Relaxed structures: R-3m GeSb2Te4(0001) on P42/nmc ZrO2(101)

3 cells of GeSb2Te4(0001) on 2 of ZrO2(101), with [1-100] along [010]; the film is strained by −1.0% and −2.5% in the plane and +1.9% along its normal. The learned potential PET-MAD placed the film on the substrate, for up to three pairs of terminations. DFT then relaxed up to 6 Å on each side of the interface, with the rest of the substrate held and the rest of the film rigid, and the same atoms of each slab alone.

The strained slab of R-3m GeSb2Te4(0001) alone (6 Ge, 12 Sb and 24 Te atoms), relaxed in r2SCAN+rVV10:
42
Lattice="-7.1917 0 0 -3.5958 -6.3232 0 0 0 38.4" pbc="T T F"
Te -5.731 -4.269 6.728
Te -2.136 -2.159 6.728
Te -5.731 -0.049 6.729
Sb -3.318 -4.264 8.461
Sb -6.912 -2.156 8.46
Sb -3.316 -0.049 8.461
Te -8.104 -4.264 10.51
Te -4.507 -2.157 10.51
Te -0.912 -0.049 10.512
Ge -5.69 -4.269 12.196
Ge -2.094 -2.161 12.196
Ge -5.69 -0.054 12.196
Te -3.286 -4.267 13.914
Te -6.881 -2.159 13.914
Te -3.286 -0.051 13.914
Sb -8.079 -4.269 15.96
Sb -4.484 -2.162 15.96
Sb -0.888 -0.054 15.96
Te -5.675 -4.267 17.691
Te -2.079 -2.159 17.691
Te -5.675 -0.051 17.691
Te -3.31 -4.268 20.718
Te -6.906 -2.16 20.718
Te -3.31 -0.052 20.718
Sb -8.096 -4.267 22.45
Sb -4.5 -2.159 22.45
Sb -0.904 -0.051 22.45
Te -5.698 -4.268 24.495
Te -2.103 -2.16 24.495
Te -5.698 -0.052 24.495
Ge -3.293 -4.269 26.214
Ge -6.889 -2.161 26.214
Ge -3.293 -0.054 26.214
Te -8.073 -4.265 27.897
Te -4.477 -2.157 27.897
Te -0.881 -0.05 27.897
Sb -5.661 -4.268 29.943
Sb -2.065 -2.16 29.943
Sb -5.661 -0.053 29.943
Te -3.253 -4.267 31.672
Te -6.849 -2.159 31.672
Te -3.253 -0.051 31.672
